Relaxed crystal structures

Cu4MgO5 (I4/m), relaxed in r2SCAN:
{"group": "I4/m", "cell": {"a": 7.021, "c": 3.91}, "sites": [["Mg", "2a", 0, 0, 0], ["Cu", "8h", 0.2072, 0.4183, 0], ["O", "2b", 0, 0, 0.5], ["O", "8h", 0.2916, 0.0445, 0]]}

Cu4MgO5 (C2/c), relaxed in r2SCAN:
{"group": "C2/c", "cell": {"a": 10.375, "b": 3.297, "c": 11.792, "beta": 100.03}, "sites": [["Mg", "4d", 0.25, 0.75, 0], ["Cu", "8f", 0.1493, 0.7538, 0.2977], ["Cu", "8f", 0.0486, 0.7362, 0.6012], ["O", "8f", 0.1992, 0.9134, 0.1514], ["O", "8f", 0.1012, 0.6393, 0.4502], ["O", "4e", 0, 0.8864, 0.75]]}

Cu4MgO5 (C2/c), relaxed in r2SCANh:
{"group": "C2/c", "cell": {"a": 10.313, "b": 3.244, "c": 11.86, "beta": 99.9}, "sites": [["Mg", "4d", 0.25, 0.75, 0], ["Cu", "8f", 0.1496, 0.756, 0.2979], ["Cu", "8f", 0.0484, 0.7387, 0.601], ["O", "8f", 0.1993, 0.9022, 0.1516], ["O", "8f", 0.1015, 0.6491, 0.4506], ["O", "4e", 0, 0.8765, 0.75]]}

Cu3O2(BO3) (P21/c), relaxed in r2SCAN:
{"group": "P2_1/c", "cell": {"a": 3.072, "b": 11.853, "c": 9.463, "beta": 96.61}, "sites": [["Cu", "2a", 0, 0, 0], ["Cu", "2d", 0.5, 0, 0.5], ["Cu", "4e", 1.0616, 0.2776, -0.0148], ["Cu", "4e", 0.5576, 0.118, 0.232], ["B", "4e", 0.5487, 0.3676, 0.2612], ["O", "4e", 0.5364, 0.0371, 0.8425], ["O", "4e", 1.1097, 0.0866, 0.3706], ["O", "4e", 0.6319, 0.266, 0.3271], ["O", "4e", 1.0151, 0.146, 0.0959], ["O", "4e", 0.4681, 0.1306, 0.6156]]}

Cu3BO6 (Pnma), relaxed in r2SCAN:
{"group": "Pbnm", "cell": {"a": 4.393, "b": 9.756, "c": 8.351}, "sites": [["Cu", "8d", 0.9969, 0.631, 0.4312], ["Cu", "4c", 0.9746, 0.908, 0.25], ["B", "4c", 0.4214, 0.7243, 0.25], ["O", "4c", 0.7468, 0.7253, 0.25], ["O", "4c", 0.2838, 0.5817, 0.25], ["O", "8d", 0.2698, 0.7915, 0.1103], ["O", "8d", 0.7394, 0.9705, 0.0776]]}

Cu2BeO4 (Pnma), relaxed in r2SCAN:
{"group": "Pbnm", "cell": {"a": 4.528, "b": 9.684, "c": 5.636}, "sites": [["Cu", "4a", 0, 0, 0], ["Cu", "4c", 1.0003, 0.2685, 0.25], ["Be", "4c", 0.4334, 0.0926, 0.25], ["O", "4c", 0.7815, 0.0924, 0.25], ["O", "4c", 0.2265, 0.438, 0.25], ["O", "8d", 0.2631, 0.1635, 0.0218]]}

Cu3AlO6 (R3), relaxed in r2SCAN:
{"group": "R3", "cell": {"a": 4.888, "c": 13.33}, "sites": [["Al", "3a", 0, 0, 0.352], ["Cu", "3a", 0, 0, 0.1527], ["Cu", "3a", 0, 0, 0.6544], ["Cu", "3a", 0, 0, 0.8516], ["O", "9b", 0.299, 0.0001, 0.2537], ["O", "9b", 0.6945, 0.0104, 0.7498]]}

Cu8ZnBe3O16 (P-4m2), relaxed in r2SCAN:
{"group": "P-4m2", "cell": {"a": 5.632, "c": 7.987}, "sites": [["Zn", "1a", 0, 0, 0], ["Be", "1c", 0.5, 0.5, 0.5], ["Be", "2g", 0, 0.5, 0.7525], ["Cu", "4j", 0.2534, 0, 0.6184], ["Cu", "4k", 0.2553, 0.5, 0.1306], ["O", "4j", 0.2722, 0, 0.8581], ["O", "4k", 0.2526, 0.5, 0.3799], ["O", "4j", 0.2488, 0, 0.3725], ["O", "4k", 0.2472, 0.5, 0.8777]]}

Cu20Zn3Be7O40 (I-4m2), relaxed in r2SCAN:
{"group": "I-4m2", "cell": {"a": 5.648, "c": 40.042}, "sites": [["Zn", "2a", 0, 0, 0], ["Zn", "4e", 0, 0, 0.1985], ["Be", "4e", 0, 0, 0.4005], ["Be", "4f", 0, 0.5, 0.1497], ["Be", "4f", 0, 0.5, 0.9508], ["Be", "2d", 0, 0.5, 0.75], ["Cu", "8i", 0.2534, 0, 0.9241], ["Cu", "8i", 0.2537, 0, 0.123], ["Cu", "8i", 0.2449, 0, 0.3269], ["Cu", "8i", 0.2448, 0, 0.526], ["Cu", "8i", 0.2477, 0, 0.7245], ["O", "8i", 0.2728, 0, 0.9719], ["O", "8i", 0.2736, 0, 0.1708], ["O", "8i", 0.2478, 0, 0.3767], ["O", "8i", 0.2479, 0, 0.5757], ["O", "8i", 0.2684, 0, 0.773], ["O", "8i", 0.2482, 0, 0.074], ["O", "8i", 0.2525, 0, 0.2759], ["O", "8i", 0.2522, 0, 0.4756], ["O", "8i", 0.2519, 0, 0.6745], ["O", "8i", 0.2481, 0, 0.8751]]}

Cu20Zn3Be7O40 (P3m1), relaxed in r2SCAN:
{"group": "P3m1", "cell": {"a": 5.688, "c": 22.924}, "sites": [["Zn", "1a", 0, 0, 0.0732], ["Zn", "1b", "1/3", "2/3", 0.2783], ["Zn", "1a", 0, 0, 0.6292], ["Be", "1c", "2/3", "1/3", 0.0357], ["Be", "1c", "2/3", "1/3", 0.2385], ["Be", "1c", "2/3", "1/3", 0.4383], ["Be", "1b", "1/3", "2/3", 0.666], ["Be", "1a", 0, 0, 0.4762], ["Be", "1c", "2/3", "1/3", 0.8261], ["Be", "1b", "1/3", "2/3", 0.8761], ["Cu", "1b", "1/3", "2/3", 0.0433], ["Cu", "1a", 0, 0, 0.2468], ["Cu", "1b", "1/3", "2/3", 0.4463], ["Cu", "1c", "2/3", "1/3", 0.6588], ["Cu", "1a", 0, 0, 0.851], ["Cu", "3d", 0.5, 0.5, 0.1515], ["Cu", "3d", 0.8348, 0.1652, 0.3551], ["Cu", "3d", 0.5003, 0.4997, 0.5502], ["Cu", "3d", 0.1692, 0.8308, 0.7542], ["Cu", "3d", 0.8309, 0.1691, 0.9477], ["O", "1a", 0, 0, 0.9903], ["O", "1c", "2/3", "1/3", 0.1053], ["O", "1b", "1/3", "2/3", 0.1954], ["O", "1c", "2/3", "1/3", 0.3081], ["O", "1a", 0, 0, 0.4041], ["O", "1c", "2/3", "1/3", 0.5061], ["O", "1b", "1/3", "2/3", 0.596], ["O", "1a", 0, 0, 0.7117], ["O", "1b", "1/3", "2/3", 0.8022], ["O", "1c", "2/3", "1/3", 0.8995], ["O", "3d", 0.5162, 0.4838, 0.0019], ["O", "3d", 0.1825, 0.8175, 0.1006], ["O", "3d", 0.818, 0.182, 0.2048], ["O", "3d", 0.1501, 0.8499, 0.3045], ["O", "3d", 0.515, 0.485, 0.4055], ["O", "3d", 0.1676, 0.8324, 0.4997], ["O", "3d", 0.8176, 0.1824, 0.6014], ["O", "3d", 0.4838, 0.5162, 0.6998], ["O", "3d", 0.8322, 0.1678, 0.8022], ["O", "3d", 0.1679, 0.8321, 0.8996]]}
